Relaxed structures from a DFT study of a free-standing (001) film of 6 cation layers cut from monoclinic (P21/c) ZrO2; with 4 H2O taken up on each face per 27 Å² cell

They can include metastable forms, forms that only their symmetry keeps from distorting, and reference structures, such as a clean host or a free molecule. Many lattices were held, and may come from another functional. Learned potentials proposed many of the starting structures, and made any amorphous part.

A film (16 H, 32 O and 12 Zr atoms), relaxed in r2SCAN+rVV10:
60
Lattice="5.1297 0 0 0 5.2336 0 0 0 35" pbc="T T F"
H 4.828 2.54 7.01
H 0.03 5.168 7.037
O 4.497 1.675 7.304
O 0.425 4.381 7.457
H 2.947 1.101 7.951
H 1.689 0.135 8.178
H 4.973 4.225 8.241
H 4.757 1.607 8.26
O 2.315 0.762 8.621
H 3.296 3.182 9.251
O 3.965 3.788 9.592
O 4.665 1.226 9.909
H 0.626 5.18 10.152
O 1.215 4.461 10.504
Zr 3.104 0.25 10.744
Zr 0.09 2.759 11.154
O 1.912 1.833 11.353
O 3.678 4.007 12.166
O 4.162 1.29 12.418
O 0.826 3.418 13.124
Zr 2.585 2.414 13.37
Zr 4.825 5.007 13.791
O 1.458 0.817 14.013
O 3.247 3.876 14.781
O 3.745 1.348 15
O 0.42 4.404 15.735
Zr 2.179 0.217 15.98
Zr 4.401 2.828 16.402
O 1.03 1.788 16.643
O 2.83 3.966 17.39
O 3.328 1.261 17.607
O 5.128 3.44 18.355
Zr 1.758 2.4 18.596
Zr 3.979 5.012 19.018
O 0.608 0.825 19.263
O 2.413 3.881 19.998
O 2.91 1.354 20.217
O 4.7 4.413 20.985
Zr 1.331 0.224 21.207
Zr 3.571 2.816 21.628
O 0.201 1.813 21.874
O 1.995 3.941 22.58
O 2.479 1.225 22.832
O 4.245 3.398 23.646
Zr 0.937 2.473 23.844
Zr 3.053 4.982 24.254
O 4.941 0.771 24.494
H 0.402 0.052 24.846
O 1.491 4.006 25.088
O 2.191 1.444 25.406
H 2.86 2.051 25.747
O 3.841 4.472 26.378
H 1.397 3.634 26.739
H 1.178 1.016 26.757
H 4.465 5.102 26.82
H 3.208 4.135 27.048
O 0.596 0.862 27.541
O 1.656 3.568 27.695
H 0.992 0.076 27.962
H 1.324 2.704 27.99

A film (16 H, 32 O and 12 Zr atoms), relaxed in r2SCAN+rVV10:
60
Lattice="5.1297 0 0 0 5.2336 0 0 0 35" pbc="T T F"
H 4.837 2.544 6.98
H 0.039 5.174 7.007
O 4.505 1.68 7.275
O 0.433 4.385 7.425
H 2.954 1.11 7.922
H 1.697 0.144 8.149
H 4.765 1.614 8.232
H 4.983 4.232 8.21
O 2.321 0.773 8.592
H 3.302 3.195 9.226
O 3.971 3.802 9.566
O 4.671 1.239 9.882
H 0.631 5.194 10.124
O 1.221 4.476 10.477
Zr 3.11 0.263 10.717
Zr 0.096 2.773 11.127
O 1.918 1.848 11.326
O 3.684 4.023 12.139
O 4.168 1.306 12.391
O 0.831 3.434 13.098
Zr 2.592 2.433 13.344
Zr 4.832 5.026 13.763
O 1.465 0.834 13.985
O 3.254 3.896 14.754
O 3.752 1.368 14.972
O 0.425 4.427 15.709
Zr 2.186 0.237 15.953
Zr 4.407 2.85 16.374
O 1.039 1.812 16.613
O 2.838 3.991 17.363
O 3.336 1.286 17.578
O 0.003 3.459 18.329
Zr 1.764 2.422 18.568
Zr 3.991 5.041 18.986
O 0.623 0.839 19.226
O 2.42 3.905 19.972
O 2.919 1.379 20.186
O 4.708 4.44 20.954
Zr 1.349 0.229 21.18
Zr 3.567 2.854 21.598
O 0.214 1.833 21.833
O 2.018 3.979 22.573
O 2.504 1.256 22.789
O 4.276 3.443 23.601
Zr 0.905 2.388 23.8
Zr 3.196 5.073 24.199
O 4.944 0.812 24.423
H 0.761 4.768 24.96
O 1.44 4.051 25.113
O 2.228 1.497 25.373
H 2.917 2.082 25.714
O 3.849 4.503 26.351
H 1.191 1.044 26.717
H 1.399 3.636 26.775
H 4.478 5.133 26.786
H 3.219 4.171 27.026
O 0.618 0.883 27.505
O 1.685 3.578 27.72
H 1.023 0.106 27.933
H 1.367 2.71 28.02

A film (16 H, 32 O and 12 Zr atoms), relaxed in r2SCAN+rVV10:
60
Lattice="5.1297 0 0 0 5.2336 0 0 0 35.1" pbc="T T F"
H 4.8 2.528 6.997
H 0.017 5.134 7.084
O 4.482 1.661 7.297
O 0.421 4.357 7.512
H 2.947 1.073 7.992
H 1.688 0.11 8.233
H 4.766 1.604 8.243
H 4.977 4.196 8.301
O 2.316 0.743 8.666
H 3.249 3.166 9.307
O 3.937 3.751 9.646
O 4.726 1.198 9.905
H 0.274 0.48 10.059
O 1.222 4.437 10.595
Zr 2.969 0.177 10.819
Zr 0.13 2.862 11.218
O 1.889 1.807 11.418
O 3.661 3.998 12.23
O 4.147 1.275 12.445
O 0.822 3.423 13.185
Zr 2.599 2.402 13.421
Zr 4.816 5.027 13.84
O 1.458 0.817 14.065
O 3.246 3.88 14.835
O 3.746 1.355 15.046
O 0.412 4.423 15.795
Zr 2.175 0.221 16.033
Zr 4.401 2.841 16.454
O 1.033 1.803 16.69
O 2.829 3.978 17.446
O 3.329 1.272 17.655
O 5.125 3.445 18.41
Zr 1.758 2.409 18.646
Zr 3.984 5.028 19.067
O 0.616 0.826 19.305
O 2.412 3.893 20.054
O 2.912 1.368 20.265
O 4.7 4.431 21.035
Zr 1.342 0.22 21.261
Zr 3.558 2.845 21.68
O 0.206 1.823 21.915
O 2.01 3.971 22.655
O 2.496 1.248 22.87
O 4.269 3.436 23.682
Zr 0.897 2.38 23.882
Zr 3.188 5.066 24.281
O 4.936 0.805 24.504
H 0.754 4.761 25.042
O 1.432 4.044 25.196
O 2.22 1.49 25.455
H 2.909 2.075 25.794
O 3.842 4.497 26.432
H 1.181 1.041 26.8
H 1.392 3.633 26.858
H 4.47 5.128 26.867
H 3.212 4.165 27.107
O 0.608 0.88 27.589
O 1.679 3.575 27.803
H 1.013 0.103 28.016
H 1.361 2.708 28.103
